Relaxed surfaces of GeSe4Al2 (P-3m1)

Miller indices refer to the conventional cell with roughly a = 3.9 Å, c = 13.1 Å. A slab's termination, or an adsorbate's site, needn't be the most stable one. Unless it was free, the lattice is the bulk crystal's, which may come from another functional.

A (0001) slab (2 Al, 1 Ge and 4 Se atoms), relaxed in r2SCAN+D4:
7
Lattice="3.8857 0 0 -1.9429 3.3651 0 0 0 23.7459" pbc="T T F"
Se 0 2.243 6.959
Al 1.943 1.122 7.998
Se 1.943 1.122 10.293
Ge 0 0 11.873
Se 0 2.243 13.453
Al 0 2.243 15.747
Se 1.943 1.122 16.787
